Relaxed surfaces of Ti2NbV (Imm2)

Miller indices refer to the conventional cell with roughly a = 4.6 Å, b = 3.2 Å, c = 8.9 Å. A slab's termination, or an adsorbate's site, needn't be the most stable one. Unless it was free, the lattice is the bulk crystal's, which may come from another functional.

A (001) slab (6 Nb, 12 Ti and 6 V atoms), relaxed in r2SCAN with the first 8 atoms held:
24
Lattice="4.5327 0 0 0 6.4582 0 0 0 26.4382" pbc="T T F"
Ti 2.266 0.032 12.006
Ti 2.266 3.261 12.006
V 0 1.63 12.086
V 0 4.859 12.086
Nb 0 3.224 14.279
Nb 0 6.453 14.279
Ti 2.266 1.621 14.432
Ti 2.266 4.85 14.432
Ti 0 1.646 7.47
Ti 0 4.875 7.47
V 2.266 0.024 7.594
V 2.266 3.253 7.594
Nb 2.266 1.606 9.675
Nb 2.266 4.835 9.675
Ti 0 0.007 9.783
Ti 0 3.236 9.783
Ti 0 1.634 16.615
Ti 0 4.864 16.615
V 2.266 0.01 16.735
V 2.266 3.24 16.735
Nb 2.266 1.639 18.811
Nb 2.266 4.868 18.811
Ti 0 0.029 18.866
Ti 0 3.258 18.866

A (100) slab (10 Nb, 20 Ti and 10 V atoms), relaxed in r2SCAN:
40
Lattice="6.4582 0 0 -3.1954 9.2326 0 0 0 23.8453" pbc="T T F"
Ti 0.002 0.131 7.47
Ti 3.232 0.131 7.47
Ti 1.603 2.63 7.532
Ti 4.832 2.63 7.532
Nb 0.029 4.852 7.453
Nb 3.258 4.852 7.453
V -1.607 6.994 7.554
V 1.623 6.994 7.554
Nb 1.635 0.24 9.62
Nb 4.864 0.24 9.62
V 0.016 2.461 9.65
V 3.245 2.461 9.65
Ti -1.583 4.723 9.67
Ti 1.646 4.723 9.67
Ti 0.002 7.094 9.653
Ti 3.231 7.094 9.653
Ti 0.012 0.11 11.923
Ti 3.241 0.11 11.923
Ti 1.607 2.521 11.923
Ti 4.836 2.521 11.923
Nb 0.046 4.874 11.923
Nb 3.276 4.874 11.923
V -1.595 7.066 11.923
V 1.634 7.066 11.923
Nb 1.635 0.24 14.226
Nb 4.864 0.24 14.226
V 0.016 2.461 14.195
V 3.245 2.461 14.195
Ti -1.583 4.723 14.175
Ti 1.646 4.723 14.175
Ti 0.002 7.094 14.193
Ti 3.231 7.094 14.193
Ti 1.603 2.63 16.313
Ti 4.832 2.63 16.313
V -1.607 6.994 16.291
V 1.623 6.994 16.291
Ti 0.002 0.131 16.375
Ti 3.232 0.131 16.375
Nb 0.029 4.852 16.392
Nb 3.258 4.852 16.392

A (112) slab (10 Nb, 20 Ti and 10 V atoms), relaxed in r2SCAN with the first 8 atoms held:
40
Lattice="7.053 0 0 0.2797 8.3738 0 0 0 24.0159" pbc="T T F"
Ti 6.994 0.06 12.05
Ti 4.284 1.168 12.016
Nb 1.682 2.243 11.966
V 6.181 3.219 12.044
Ti 3.607 4.247 12.05
Ti 0.897 5.355 12.016
Nb 5.348 6.43 11.966
V 2.794 7.406 12.044
Ti 4.407 1.109 7.523
Ti 1.67 2.243 7.534
Nb 6.226 3.334 7.537
Ti 1.02 5.295 7.523
Ti 5.336 6.43 7.534
Nb 2.839 7.52 7.537
V 6.996 0.154 7.657
V 3.609 4.341 7.657
Ti 6.518 1.718 9.745
Nb 3.913 2.747 9.658
V 1.335 3.758 9.73
Ti 3.131 5.905 9.745
Nb 0.527 6.934 9.658
V 5.002 7.945 9.73
Ti 2.153 0.606 9.763
Ti 5.819 4.792 9.763
Ti 2.09 0.608 14.276
Nb 6.509 1.676 14.268
V 3.965 2.667 14.344
Ti 1.376 3.71 14.333
Ti 5.756 4.795 14.276
Nb 3.123 5.863 14.268
V 0.579 6.853 14.344
Ti 5.043 7.897 14.333
Nb 4.257 1.196 16.4
V 1.746 2.106 16.429
Nb 0.871 5.383 16.4
V 5.413 6.293 16.429
Ti 6.835 0.064 16.485
Ti 6.167 3.174 16.528
Ti 3.448 4.251 16.485
Ti 2.78 7.361 16.528

A (101) slab (6 Nb, 12 Ti and 6 V atoms), relaxed in r2SCAN with the first 8 atoms held:
24
Lattice="5.3952 0 0 -1.9529 6.1559 0 0 0 25.9174" pbc="T T F"
Ti 2.425 2.457 11.459
Ti 1.448 5.535 11.459
V 4.863 1.509 12.459
V 3.887 4.587 12.459
Nb 1.826 0.585 13.426
Nb 0.85 3.663 13.426
Ti 3.36 2.709 14.459
Ti 2.384 5.787 14.459
Ti 5.215 0.025 7.545
Ti 4.238 3.102 7.545
V 1.333 2.09 8.446
V 0.356 5.168 8.446
Nb 3.782 1.2 9.342
Nb 2.806 4.278 9.342
Ti 0.866 0.248 10.375
Ti -0.11 3.326 10.375
Ti 0.472 1.847 15.539
Ti -0.504 4.925 15.539
V 2.898 0.906 16.49
V 1.921 3.984 16.49
Nb 4.294 3.07 17.485
Nb 3.317 6.148 17.485
Ti 1.418 2.093 18.293
Ti 0.442 5.171 18.293

A (103) slab (10 Nb, 20 Ti and 10 V atoms), relaxed in r2SCAN with the first 14 atoms held:
40
Lattice="6.4582 0 0 1.6314 8.2181 0 0 0 26.7784" pbc="T T F"
Ti 1.6 1.42 11.143
Ti 4.829 1.42 11.143
Nb 3.268 6.486 11.75
Nb 6.497 6.486 11.75
V 3.231 3.25 12.482
V 6.46 3.25 12.482
Ti 0.011 0.057 13.15
Ti 3.24 0.057 13.15
Ti 1.6 5.17 13.689
Ti 4.829 5.17 13.689
Nb 1.637 2.018 14.296
Nb 4.866 2.018 14.296
V 3.231 7 15.028
V 6.46 7 15.028
V 1.61 3.932 7.555
V 4.839 3.932 7.555
Ti 1.65 0.744 8.158
Ti 4.879 0.744 8.158
Ti 3.204 5.862 8.693
Ti 6.433 5.862 8.693
Nb 3.247 2.694 9.212
Nb 6.476 2.694 9.212
V 1.621 7.741 9.936
V 4.85 7.741 9.936
Ti 1.617 4.548 10.558
Ti 4.846 4.548 10.558
Ti 3.232 3.788 15.703
Ti 6.461 3.788 15.703
Ti 3.219 0.691 16.28
Ti 6.449 0.691 16.28
Nb 1.611 5.762 16.872
Nb 4.84 5.762 16.872
V 1.61 2.584 17.489
V 4.839 2.584 17.489
Ti 3.219 7.647 18.19
Ti 6.448 7.647 18.19
Ti 3.198 4.498 18.655
Ti 6.427 4.498 18.655
Nb 3.204 1.608 19.064
Nb 6.433 1.608 19.064

A (105) slab (14 Nb, 28 Ti and 14 V atoms), relaxed in r2SCAN with the first 20 atoms held:
56
Lattice="6.4582 0 0 1.6314 12.2359 0 0 0 27.0709" pbc="T T F"
Ti 1.6 0.953 11.591
Ti 4.829 0.953 11.591
Ti 1.642 8.076 12.128
Ti 4.871 8.076 12.128
V 3.231 3.022 12.52
V 6.46 3.022 12.52
Nb 3.268 10.233 12.841
Nb 6.497 10.233 12.841
Ti 1.6 5.151 13.301
Ti 4.829 5.151 13.301
Ti 0.011 0.038 13.838
Ti 3.24 0.038 13.838
V 3.231 7.22 14.23
V 6.46 7.22 14.23
Nb 1.637 2.195 14.551
Nb 4.866 2.195 14.551
Ti 1.6 9.349 15.011
Ti 4.829 9.349 15.011
Ti 3.24 4.236 15.548
Ti 6.469 4.236 15.548
V 1.607 2.61 7.576
V 4.836 2.61 7.576
Ti 3.211 4.66 8.289
Ti 6.44 4.66 8.289
Ti 3.272 11.862 8.816
Ti 6.501 11.862 8.816
V 1.605 6.821 9.164
V 4.834 6.821 9.164
Nb 3.242 1.76 9.446
Nb 6.471 1.76 9.446
Ti 3.202 9.002 9.989
Ti 6.432 9.002 9.989
Ti 1.614 3.85 10.385
Ti 4.843 3.85 10.385
V 1.616 11.068 10.817
V 4.846 11.068 10.817
Nb 3.25 6.03 11.106
Nb 6.479 6.03 11.106
V 3.24 11.38 15.974
V 6.469 11.38 15.974
Nb 1.625 6.392 16.308
Nb 4.854 6.392 16.308
Ti 3.233 1.287 16.706
Ti 6.462 1.287 16.706
Ti 3.221 8.493 17.198
Ti 6.45 8.493 17.198
V 1.635 3.398 17.514
V 4.864 3.398 17.514
Nb 1.613 10.621 17.933
Nb 4.843 10.621 17.933
Ti 3.231 5.493 18.308
Ti 6.46 5.493 18.308
Ti 1.599 0.447 18.772
Ti 4.828 0.447 18.772
Nb 3.247 2.745 19.259
Nb 6.476 2.745 19.259

A (102) slab (14 Nb, 28 Ti and 14 V atoms), relaxed in r2SCAN with the first 24 atoms held:
56
Lattice="6.4582 0 0 -3.1954 12.9392 0 0 0 24.5901" pbc="T T F"
Nb 0.039 6.651 10.624
Nb 3.268 6.651 10.624
Ti 0.002 9.861 10.649
Ti 3.231 9.861 10.649
Ti 0.011 0.072 10.732
Ti 3.24 0.072 10.732
V 0.002 3.334 10.705
V 3.231 3.334 10.705
Nb 1.637 1.77 12.241
Nb 4.866 1.77 12.241
Ti 1.6 4.979 12.267
Ti 4.829 4.979 12.267
Ti -1.587 8.13 12.349
Ti 1.642 8.13 12.349
V -1.596 11.392 12.322
V 1.633 11.392 12.322
Ti 3.197 0.097 13.884
Ti 6.426 0.097 13.884
V 0.002 6.51 13.94
V 3.231 6.51 13.94
Nb 0.039 9.827 13.858
Nb 3.268 9.827 13.858
Ti 0.011 3.248 13.966
Ti 3.24 3.248 13.966
V -0.01 0.31 7.602
V 3.219 0.31 7.602
Nb -0.009 3.405 7.553
Nb 3.22 3.405 7.553
Ti 0.003 6.635 7.634
Ti 3.232 6.635 7.634
Ti 0.005 9.782 7.631
Ti 3.234 9.782 7.631
Nb -1.59 11.51 8.977
Nb 1.639 11.51 8.977
Ti 1.606 1.791 9.119
Ti 4.835 1.791 9.119
Ti 1.62 4.954 9.14
Ti 4.849 4.954 9.14
V -1.615 8.201 9.089
V 1.615 8.201 9.089
V 1.614 1.642 15.511
V 4.843 1.642 15.511
Nb 1.616 4.944 15.531
Nb 4.846 4.944 15.531
Ti -1.607 8.17 15.465
Ti 1.623 8.17 15.465
Ti -1.581 11.321 15.558
Ti 1.649 11.321 15.558
Nb 0.038 0.257 16.85
Nb 3.267 0.257 16.85
Ti -0.04 3.25 16.967
Ti 3.189 3.25 16.967
V 0.017 9.617 17.029
V 3.246 9.617 17.029
Ti -0.014 6.508 17.071
Ti 3.216 6.508 17.071
